Relaxed point defects in Fe2CoSn (F-43m)

Each is one defect in a periodic cell, named by the atoms that it adds and removes. Nearby atoms may have rearranged, and its site needn't be the most stable one. Unless it was free, the lattice is the bulk crystal's, which may come from another functional.

Ti in place of one Fe atom (Co16Fe31Sn16Ti, net moment 98 μB), relaxed in r2SCAN:
64
Lattice="-5.9715 5.9715 -5.9715 5.9715 5.9715 -5.9715 5.9715 -5.9715 -5.9715" pbc="T T T"
Co 5.955 5.955 -14.912
Fe 4.478 1.494 -13.436
Fe 1.494 4.478 -13.436
Sn 4.476 4.476 -13.433
Fe 3.001 3.001 -11.958
Co 5.977 2.987 -11.944
Fe 8.955 2.987 -11.944
Co 2.987 5.977 -11.944
Fe 5.97 5.97 -11.94
Fe 2.987 8.955 -11.944
Ti 1.493 1.493 -10.45
Sn 4.483 1.493 -10.45
Fe 7.464 1.493 -10.45
Sn 10.446 1.493 -10.45
Sn 1.493 4.483 -10.45
Fe 4.478 4.478 -10.451
Fe 1.493 7.464 -10.45
Sn 1.493 10.446 -10.45
Fe 4.478 -1.493 -10.449
Fe -1.493 4.478 -10.449
Co 5.977 -0.001 -8.956
Fe 8.955 -0.001 -8.956
Fe 5.974 2.987 -8.956
Co 8.952 2.987 -8.956
Co -0.001 5.977 -8.956
Fe 2.987 5.974 -8.956
Co 5.971 5.971 -8.963
Fe -0.001 8.955 -8.956
Co 2.987 8.952 -8.956
Fe 3.001 -0.015 -8.942
Fe -0.015 3.001 -8.942
Co 3.002 3.002 -8.941
Fe 1.494 -1.493 -7.465
Sn 4.476 -1.49 -7.467
Fe -1.493 1.494 -7.465
Sn 1.493 1.493 -7.46
Fe 4.478 1.492 -7.465
Sn 7.464 1.493 -7.464
Sn -1.49 4.476 -7.467
Fe 1.492 4.478 -7.465
Sn 4.481 4.481 -7.462
Sn 1.493 7.464 -7.464
Co 5.955 -2.969 -5.988
Co 2.987 -0.001 -5.966
Fe 5.97 0.003 -5.973
Co -0.001 2.987 -5.966
Fe 2.987 2.987 -5.969
Co 5.971 2.98 -5.972
Co -2.969 5.955 -5.988
Fe 0.003 5.97 -5.973
Co 2.98 5.971 -5.972
Fe 5.956 5.956 -5.987
Sn 1.493 -1.493 -4.479
Sn -1.493 1.493 -4.479
Fe 1.493 1.493 -4.479
Sn 4.479 1.493 -4.479
Sn 1.493 4.479 -4.479
Fe 4.479 4.479 -4.48
Fe 2.987 -0.001 -2.989
Fe -0.001 2.987 -2.989
Co 2.987 2.987 -2.991
Fe 1.492 -1.493 -1.493
Fe -1.493 1.492 -1.493
Sn 1.493 1.493 -1.497

Ti in place of one Co atom (Co15Fe32Sn16Ti, net moment 99.5 μB), relaxed in r2SCAN:
64
Lattice="-5.9715 5.9715 -5.9715 5.9715 5.9715 -5.9715 5.9715 -5.9715 -5.9715" pbc="T T T"
Fe 4.483 4.483 -16.416
Co 5.952 5.952 -14.938
Sn 1.507 1.507 -13.431
Sn 4.465 4.465 -13.431
Fe 7.46 4.473 -13.432
Fe 4.473 7.46 -13.432
Co 5.991 2.995 -11.963
Co 2.995 5.991 -11.963
Fe 0.027 0.027 -11.916
Co 8.949 0.02 -11.923
Fe 2.986 2.986 -11.88
Fe 5.944 5.944 -11.916
Co 0.02 8.949 -11.923
Sn 4.552 1.419 -10.524
Fe 1.468 1.468 -10.475
Fe 7.47 1.489 -10.455
Fe 4.503 4.503 -10.475
Sn 1.419 4.552 -10.524
Fe 1.489 7.47 -10.455
Sn 1.507 -1.488 -10.436
Sn -1.488 1.507 -10.436
Sn 7.459 4.465 -10.436
Sn 4.465 7.459 -10.436
Fe 8.957 0 -8.957
Fe 2.986 0.063 -8.957
Fe 0.063 2.986 -8.957
Ti 2.986 2.986 -8.957
Fe 5.909 2.986 -8.957
Fe 2.986 5.909 -8.957
Fe 0 8.957 -8.957
Co 5.991 -0.02 -8.949
Co -0.02 5.991 -8.949
Fe 4.483 -4.473 -7.46
Sn 4.465 -1.488 -7.478
Fe 7.46 -1.489 -7.47
Sn 7.459 1.507 -7.478
Fe -4.473 4.483 -7.46
Sn -1.488 4.465 -7.478
Fe -1.489 7.46 -7.47
Sn 1.507 7.459 -7.478
Sn 1.419 1.419 -7.391
Fe 4.503 1.468 -7.44
Fe 1.468 4.503 -7.44
Sn 4.552 4.552 -7.391
Fe 2.986 -2.986 -5.972
Co 5.952 -2.995 -5.991
Co 2.995 -0.02 -5.952
Fe 5.944 0.027 -5.999
Fe -2.986 2.986 -5.972
Co -0.02 2.995 -5.952
Fe 2.986 2.986 -6.034
Fe 0.027 5.944 -5.999
Co -2.995 5.952 -5.991
Fe 4.473 -1.489 -4.483
Fe 1.489 1.489 -4.473
Sn 4.465 1.507 -4.484
Fe -1.489 4.473 -4.483
Sn 1.507 4.465 -4.484
Co 2.986 -2.986 -2.986
Co 0.02 0.02 -2.995
Fe 2.986 0 -2.986
Co -2.986 2.986 -2.986
Fe 0 2.986 -2.986
Co 2.986 2.986 -2.986

Ti in place of one Sn atom (Co16Fe32Sn15Ti, net moment 102 μB), relaxed in r2SCAN:
64
Lattice="-5.9715 5.9715 -5.9715 5.9715 5.9715 -5.9715 5.9715 -5.9715 -5.9715" pbc="T T T"
Fe 4.479 4.479 -16.415
Sn 4.479 4.479 -13.436
Co 2.981 0.001 -11.942
Fe 5.966 0.006 -11.937
Co 0.001 2.981 -11.942
Fe 2.98 2.98 -11.949
Co 5.973 2.985 -11.939
Fe 0.006 5.966 -11.937
Co 2.985 5.973 -11.939
Fe 7.465 1.492 -10.451
Sn 10.444 1.483 -10.46
Fe 4.479 4.479 -10.456
Fe 1.492 7.465 -10.451
Sn 1.483 10.444 -10.46
Fe 1.494 1.494 -10.449
Sn 4.473 1.503 -10.44
Sn 1.503 4.473 -10.44
Sn 7.455 4.484 -10.44
Sn 4.484 7.455 -10.44
Co 0.001 0.001 -8.962
Fe 2.98 -0.006 -8.963
Co 5.973 0.004 -8.958
Fe 8.951 0.006 -8.952
Fe -0.006 2.98 -8.963
Co 8.953 2.985 -8.958
Co 0.004 5.973 -8.958
Fe 0.006 8.951 -8.952
Co 2.985 8.953 -8.958
Co 3.037 3.037 -8.906
Fe 5.919 3.038 -8.905
Fe 3.038 5.919 -8.905
Co 5.92 5.92 -8.906
Fe 4.479 -4.472 -7.464
Fe 1.493 -1.493 -7.464
Sn 4.479 -1.493 -7.464
Fe 7.464 -1.493 -7.464
Fe -1.493 1.493 -7.464
Sn 1.503 1.503 -7.47
Fe 4.479 1.487 -7.464
Sn 7.455 1.503 -7.459
Fe -4.472 4.479 -7.464
Sn -1.493 4.479 -7.464
Fe 1.487 4.479 -7.464
Ti 4.479 4.479 -7.464
Fe -1.493 7.464 -7.464
Sn 1.503 7.455 -7.459
Fe 2.98 -2.98 -5.966
Fe 0.006 0.006 -5.977
Co 2.985 0.004 -5.97
Fe -2.98 2.98 -5.966
Co 0.004 2.985 -5.97
Fe 3.038 3.038 -6.024
Co 5.92 3.037 -6.023
Co 3.037 5.92 -6.023
Fe 5.919 5.919 -6.024
Fe 4.479 -1.493 -4.479
Fe 1.492 1.492 -4.478
Sn 4.484 1.503 -4.488
Fe -1.493 4.479 -4.479
Sn 1.503 4.484 -4.488
Fe 2.991 0.006 -2.992
Fe 0.006 2.991 -2.992
Co 2.985 2.985 -2.99
Sn 1.483 1.483 -1.499

Bi in place of one Fe atom (BiCo16Fe31Sn16, net moment 97.6 μB), relaxed in r2SCAN:
64
Lattice="-5.9715 5.9715 -5.9715 5.9715 5.9715 -5.9715 5.9715 -5.9715 -5.9715" pbc="T T T"
Fe 4.487 4.486 -16.42
Fe 5.959 2.974 -14.911
Co 5.934 5.932 -14.886
Fe 2.975 5.957 -14.912
Fe 4.477 1.495 -13.429
Sn 7.468 1.495 -13.435
Fe 1.497 4.476 -13.429
Sn 4.474 4.473 -13.425
Sn 1.497 7.467 -13.435
Fe 3.013 3.011 -11.965
Co 6.001 3.005 -11.959
Co 3.006 6 -11.959
Fe 5.96 5.958 -11.927
Fe 4.477 -1.485 -10.449
Sn 7.468 -1.491 -10.449
Bi 1.497 1.495 -10.449
Sn 4.587 1.495 -10.448
Fe 7.469 1.495 -10.449
Sn 10.349 1.495 -10.449
Fe -1.484 4.476 -10.449
Fe 4.478 4.476 -10.448
Sn 1.497 4.585 -10.449
Sn -1.489 7.467 -10.449
Fe 1.497 7.467 -10.449
Sn 1.497 10.347 -10.449
Fe 5.959 -2.967 -8.97
Fe -2.966 5.957 -8.971
Co 5.958 5.956 -8.982
Fe 3.013 -0.021 -8.933
Co 6.001 -0.016 -8.939
Fe -0.019 3.011 -8.933
Co 3.031 3.029 -8.915
Fe 5.99 3.004 -8.94
Co -0.014 5.999 -8.939
Fe 3.006 5.988 -8.94
Fe 4.487 -4.477 -7.458
Fe 1.497 -1.485 -7.468
Sn 4.474 -1.481 -7.471
Fe -1.484 1.495 -7.468
Fe 4.477 1.496 -7.468
Fe -4.475 4.486 -7.458
Sn -1.48 4.473 -7.471
Fe 1.497 4.476 -7.468
Sn 4.491 4.49 -7.454
Sn 1.497 1.495 -7.359
Fe 2.975 -2.968 -5.987
Co 5.934 -2.943 -6.012
Fe 5.96 0.017 -5.986
Fe -2.966 2.973 -5.987
Fe 3.006 3.004 -5.956
Co 5.958 2.962 -5.988
Co -2.941 5.933 -6.011
Fe 0.019 5.958 -5.986
Co 2.963 5.957 -5.987
Fe 5.952 5.95 -5.994
Co 3.006 -0.015 -5.944
Co -0.013 3.005 -5.944
Sn 1.497 -1.491 -4.477
Sn -1.489 1.495 -4.477
Fe 1.497 1.495 -4.477
Co 2.965 -2.966 -2.967
Co -2.964 2.963 -2.967
Co 3.007 3.005 -3.009
Sn 1.497 1.495 -1.597

Bi in place of one Co atom (BiCo15Fe32Sn16, net moment 99.3 μB), relaxed in r2SCAN:
64
Lattice="-5.9715 5.9715 -5.9715 5.9715 5.9715 -5.9715 5.9715 -5.9715 -5.9715" pbc="T T T"
Fe 4.486 4.484 -16.397
Co 2.99 2.988 -14.928
Fe 5.975 2.988 -14.927
Fe 2.99 5.973 -14.927
Co 5.953 5.952 -14.945
Sn 1.52 1.518 -13.444
Sn 4.46 4.458 -13.444
Fe 7.465 4.458 -13.432
Fe 4.459 7.463 -13.432
Co 5.997 3.004 -11.963
Co 3.006 5.995 -11.963
Co 8.945 0.024 -11.92
Fe 0.09 0.089 -11.855
Fe 2.99 2.988 -11.879
Fe 5.89 5.889 -11.857
Co 0.026 8.943 -11.92
Sn 4.654 1.323 -10.62
Sn 1.324 4.652 -10.62
Fe 1.437 1.436 -10.508
Fe 7.491 1.492 -10.452
Fe 4.543 4.541 -10.509
Fe 1.494 7.489 -10.451
Sn 1.52 -1.501 -10.425
Sn -1.499 1.518 -10.426
Sn 7.478 4.459 -10.427
Sn 4.46 7.476 -10.427
Co 2.99 -2.984 -8.956
Fe 5.975 -2.984 -8.956
Fe 2.99 0.065 -8.956
Co -2.982 2.988 -8.956
Fe 0.065 2.988 -8.956
Bi 2.991 2.989 -8.955
Fe 5.914 2.988 -8.956
Fe 2.99 5.911 -8.956
Fe -2.982 5.974 -8.956
Co 5.997 -0.02 -8.939
Co -0.018 5.995 -8.939
Fe 4.486 -4.453 -7.46
Sn 4.46 -1.5 -7.485
Fe 7.465 -1.488 -7.486
Sn 7.478 1.517 -7.485
Fe -4.451 4.484 -7.46
Sn -1.499 4.458 -7.485
Fe -1.486 7.464 -7.486
Sn 1.519 7.476 -7.486
Fe 4.543 1.435 -7.403
Fe 1.437 4.541 -7.403
Sn 1.325 1.324 -7.293
Sn 4.655 4.653 -7.291
Fe 5.89 0.087 -6.055
Fe 0.089 5.888 -6.056
Fe 2.989 -2.983 -5.97
Co 5.953 -3.001 -5.992
Fe -2.982 2.988 -5.97
Fe 2.99 2.988 -6.033
Co -2.999 5.952 -5.992
Co 3.006 -0.019 -5.949
Co -0.018 3.005 -5.949
Fe 4.459 -1.488 -4.48
Fe 1.494 1.492 -4.455
Sn 4.46 1.517 -4.468
Fe -1.486 4.458 -4.48
Sn 1.519 4.458 -4.468
Co 0.026 0.024 -3.001

Bi in place of one Sn atom (BiCo16Fe32Sn15, net moment 102.7 μB), relaxed in r2SCAN:
64
Lattice="-5.9715 5.9715 -5.9715 5.9715 5.9715 -5.9715 5.9715 -5.9715 -5.9715" pbc="T T T"
Fe 4.482 4.481 -16.387
Co 2.99 2.988 -14.923
Fe 5.975 2.989 -14.928
Fe 2.991 5.973 -14.928
Sn 1.501 1.499 -13.432
Fe 4.482 1.495 -13.435
Sn 7.465 1.499 -13.437
Fe 1.497 4.481 -13.435
Sn 4.482 4.481 -13.435
Sn 1.5 7.463 -13.437
Fe 0.02 0.018 -11.926
Co 2.994 0.002 -11.941
Fe 5.975 0.001 -11.943
Co 8.938 0.026 -11.918
Co 0.004 2.992 -11.941
Fe 2.991 2.989 -11.941
Co 5.975 2.988 -11.946
Fe 0.003 5.974 -11.943
Co 2.989 5.973 -11.946
Co 0.027 8.936 -11.919
Sn 4.485 1.492 -10.452
Sn 1.493 4.483 -10.452
Fe 4.483 4.481 -10.482
Sn 1.5 -1.488 -10.445
Fe 4.482 -1.491 -10.449
Sn 7.465 -1.493 -10.445
Sn -1.486 1.499 -10.445
Fe 1.496 1.494 -10.45
Fe 7.468 1.496 -10.448
Fe -1.489 4.481 -10.449
Sn -1.491 7.463 -10.445
Fe 1.498 7.466 -10.448
Co 2.99 -2.979 -8.956
Fe 5.975 -2.984 -8.955
Co 0.004 0.002 -8.952
Fe 2.991 0.002 -8.955
Co 5.975 -0.002 -8.956
Co -2.978 2.988 -8.956
Fe 0.004 2.989 -8.955
Co 2.967 2.965 -8.979
Fe 5.992 2.972 -8.972
Fe -2.982 5.973 -8.955
Co 0 5.973 -8.956
Fe 2.974 5.99 -8.972
Fe 4.483 -4.443 -7.463
Fe 1.497 -1.491 -7.463
Sn 4.482 -1.491 -7.463
Fe -1.489 1.495 -7.463
Sn 1.493 1.492 -7.46
Fe 4.482 1.462 -7.463
Fe -4.442 4.481 -7.463
Sn -1.489 4.481 -7.463
Fe 1.463 4.481 -7.463
Bi 4.482 4.481 -7.463
Fe 2.991 -2.984 -5.971
Fe 0.003 0.001 -5.97
Co 2.989 -0.002 -5.97
Fe -2.982 2.989 -5.971
Co 0 2.988 -5.97
Fe 2.974 2.972 -5.954
Sn 1.5 -1.493 -4.481
Sn -1.492 1.499 -4.481
Fe 1.498 1.496 -4.478
Co 0.027 0.025 -3.007

Ag in place of one Fe atom (AgCo16Fe31Sn16, net moment 100.6 μB), relaxed in r2SCAN:
64
Lattice="-5.9715 5.9715 -5.9715 5.9715 5.9715 -5.9715 5.9715 -5.9715 -5.9715" pbc="T T T"
Sn 4.481 4.481 -13.42
Fe 2.988 2.988 -11.929
Co 5.972 2.986 -11.943
Co 2.986 5.972 -11.943
Sn 4.494 1.491 -10.452
Fe 7.468 1.486 -10.457
Sn 1.491 4.494 -10.452
Fe 1.486 7.468 -10.457
Fe 1.563 1.563 -10.38
Fe 4.486 4.486 -10.446
Co 0 0 -8.967
Fe 2.988 0.014 -8.955
Co 5.972 0 -8.957
Fe 8.955 -0.014 -8.955
Fe 0.014 2.988 -8.955
Co 2.966 2.966 -8.978
Fe 5.985 2.983 -8.96
Co 0 5.972 -8.957
Fe 2.983 5.985 -8.96
Fe -0.014 8.955 -8.955
Fe 1.486 -1.486 -7.468
Sn 4.481 -1.477 -7.462
Fe 7.457 -1.497 -7.457
Fe -1.486 1.486 -7.468
Fe 4.486 1.497 -7.457
Sn 7.462 1.477 -7.462
Sn 4.43 4.43 -7.513
Sn -1.477 4.481 -7.462
Fe 1.497 4.486 -7.457
Fe -1.497 7.457 -7.457
Sn 1.477 7.462 -7.462
Sn 1.491 1.491 -7.449
Fe 2.983 -2.983 -5.985
Co 5.972 -2.995 -5.972
Fe 0 0 -5.972
Co 2.986 0 -5.972
Fe 5.972 0 -5.972
Fe -2.983 2.983 -5.985
Co 0 2.986 -5.972
Fe 2.983 2.983 -5.958
Co 5.972 2.995 -5.972
Co -2.995 5.972 -5.972
Fe 0 5.972 -5.972
Co 2.995 5.972 -5.972
Sn 1.491 -1.491 -4.494
Fe 4.486 -1.497 -4.486
Sn -1.491 1.491 -4.494
Fe 1.486 1.486 -4.475
Sn 4.481 1.477 -4.481
Fe -1.497 4.486 -4.486
Sn 1.477 4.481 -4.481
Sn 4.43 -4.43 -4.43
Sn -4.43 4.43 -4.43
Fe 4.409 4.409 -4.409
Co 2.966 -2.966 -2.966
Co 0 0 -2.977
Fe 2.988 -0.014 -2.988
Co -2.966 2.966 -2.966
Fe -0.014 2.988 -2.988
Co 3.006 3.006 -3.006
Fe 1.563 -1.563 -1.563
Fe -1.563 1.563 -1.563
Sn 1.541 1.541 -1.541
Ag 0 0 0

Ag in place of one Co atom (AgCo15Fe32Sn16, net moment 101.4 μB), relaxed in r2SCAN:
64
Lattice="-5.9715 5.9715 -5.9715 5.9715 5.9715 -5.9715 5.9715 -5.9715 -5.9715" pbc="T T T"
Fe 4.481 4.48 -16.416
Co 2.989 2.988 -14.928
Fe 5.975 2.988 -14.928
Fe 2.99 5.974 -14.928
Co 5.959 5.957 -14.927
Sn 1.51 1.508 -13.434
Fe 1.498 4.48 -13.438
Sn 4.47 4.468 -13.435
Co 5.992 2.988 -11.958
Co 2.99 5.99 -11.958
Fe 0.029 0.028 -11.916
Co 8.962 0.019 -11.925
Fe 2.99 2.988 -11.917
Fe 5.95 5.949 -11.917
Co 0.021 8.96 -11.925
Fe 1.435 1.433 -10.511
Sn 4.542 1.435 -10.508
Sn 1.437 4.54 -10.508
Fe 4.545 4.543 -10.511
Sn 1.51 -1.491 -10.436
Sn -1.489 1.508 -10.436
Fe 7.472 1.496 -10.448
Fe -1.493 4.48 -10.448
Sn 7.469 4.468 -10.436
Fe 1.498 7.47 -10.448
Sn 4.47 7.467 -10.436
Co 2.989 -2.984 -8.956
Fe 5.975 -2.984 -8.956
Fe 2.99 0.027 -8.956
Co 5.992 -0.014 -8.956
Co -2.982 2.988 -8.956
Fe 0.028 2.988 -8.956
Ag 2.99 2.988 -8.956
Fe 5.951 2.988 -8.956
Fe 2.99 5.95 -8.956
Fe -2.982 5.974 -8.956
Co -0.013 5.99 -8.956
Fe 4.481 -4.473 -7.464
Fe 1.498 -1.495 -7.464
Sn 4.47 -1.491 -7.476
Fe -1.493 1.496 -7.464
Sn 7.469 1.508 -7.476
Fe -4.471 4.48 -7.464
Sn -1.489 4.468 -7.476
Fe -1.49 7.468 -7.467
Sn 1.509 7.467 -7.476
Sn 1.437 1.436 -7.404
Fe 4.545 1.433 -7.401
Fe 1.435 4.543 -7.401
Sn 4.542 4.54 -7.403
Fe 2.99 -2.984 -5.97
Co 5.959 -2.984 -5.987
Co 2.99 -0.015 -5.953
Fe 5.95 0.027 -5.995
Fe -2.982 2.988 -5.97
Co -0.013 2.988 -5.954
Fe 2.99 2.988 -5.994
Fe 0.029 5.948 -5.996
Co -2.982 5.957 -5.987
Fe 1.498 1.496 -4.473
Sn 4.47 1.508 -4.477
Fe -1.49 4.477 -4.476
Sn 1.509 4.468 -4.477
Co 0.021 0.019 -2.984

Ag in place of one Sn atom (AgCo16Fe32Sn15, net moment 104.3 μB), relaxed in r2SCAN:
64
Lattice="-5.9715 5.9715 -5.9715 5.9715 5.9715 -5.9715 5.9715 -5.9715 -5.9715" pbc="T T T"
Co 2.986 2.984 -14.923
Sn 1.495 1.493 -13.422
Fe 4.482 1.495 -13.434
Fe 1.497 4.481 -13.434
Sn 4.482 4.48 -13.435
Co 2.994 0.006 -11.938
Co 8.951 0.014 -11.93
Co 0.007 2.993 -11.938
Fe 2.991 2.989 -11.933
Co 5.979 2.984 -11.947
Fe 8.962 2.98 -11.943
Fe 0.003 5.98 -11.943
Co 2.986 5.977 -11.946
Co 0.016 8.948 -11.93
Fe 2.982 8.96 -11.942
Sn 1.495 -1.478 -10.451
Sn -1.476 1.493 -10.451
Fe 7.478 1.485 -10.458
Fe 1.487 7.476 -10.458
Fe 4.482 -1.491 -10.449
Fe 1.507 1.505 -10.439
Sn 4.495 1.498 -10.446
Fe -1.489 4.481 -10.449
Sn 1.499 4.493 -10.446
Fe 4.483 4.481 -10.432
Sn 7.466 4.468 -10.447
Sn 4.47 7.464 -10.446
Co 2.986 -2.98 -8.959
Co 0.007 0.006 -8.95
Fe 2.991 0.01 -8.955
Co 5.979 -0.003 -8.959
Fe 8.962 0.001 -8.964
Co -2.978 2.984 -8.96
Fe 0.012 2.989 -8.955
Co 2.98 2.978 -8.966
Co -0.002 5.977 -8.959
Fe 0.003 8.96 -8.963
Fe 5.941 3.023 -8.921
Fe 3.025 5.939 -8.921
Fe 1.497 -1.491 -7.463
Sn 4.482 -1.491 -7.463
Fe -1.489 1.495 -7.463
Sn 1.5 1.498 -7.451
Fe 4.483 1.512 -7.463
Sn 7.465 1.497 -7.475
Sn -1.49 4.48 -7.463
Fe 1.514 4.481 -7.463
Ag 4.484 4.481 -7.463
Fe 7.451 4.481 -7.463
Fe 4.483 7.449 -7.463
Sn 1.499 7.463 -7.475
Fe 0.003 0.001 -5.963
Co 2.986 -0.003 -5.967
Co -0.001 2.985 -5.967
Fe 3.025 3.023 -6.005
Fe 5.941 5.939 -6.004
Fe 0.01 5.972 -5.971
Fe 1.488 1.486 -4.468
Sn 4.47 1.497 -4.48
Sn 1.499 4.468 -4.48
Fe 4.483 4.481 -4.495
Co 0.016 0.014 -2.996
Fe 2.982 0.001 -2.984
Fe 0.003 2.981 -2.984
